Relaxed crystal structures

RbKTiSe3 (Cmcm), relaxed in r2SCAN+rVV10:
{"group": "Cmcm", "cell": {"a": 8.003, "b": 14.779, "c": 7.001}, "sites": [["Rb", "4c", 0, 0.207, 0.25], ["K", "4c", 0, 0.5806, 0.25], ["Ti", "4c", 0, 0.9483, 0.25], ["Se", "4c", 0, 0.7901, 0.25], ["Se", "8e", 0.2076, 0, 0]]}

K2Se (P42/mnm), relaxed in r2SCAN+rVV10:
{"group": "P4_2/mnm", "cell": {"a": 7.195, "c": 5.18}, "sites": [["Se", "2a", 0, 0, 0], ["K", "4f", 0.3128, 0.3128, 0]]}

K2Se (Pnma), relaxed in r2SCAN+rVV10:
{"group": "Pnma", "cell": {"a": 8.122, "b": 4.997, "c": 9.814}, "sites": [["Se", "4c", 0.2499, 0.25, 0.1132], ["K", "4c", 0.1498, 0.25, 0.427], ["K", "4c", 0.0259, 0.25, 0.8246]]}

RbKSe (Pnma), relaxed in r2SCAN+rVV10:
{"group": "Pnma", "cell": {"a": 8.412, "b": 5.146, "c": 9.742}, "sites": [["Se", "4c", 0.2625, 0.25, 0.1086], ["K", "4c", 0.1504, 0.25, 0.4246], ["Rb", "4c", 0.0217, 0.25, 0.8174]]}
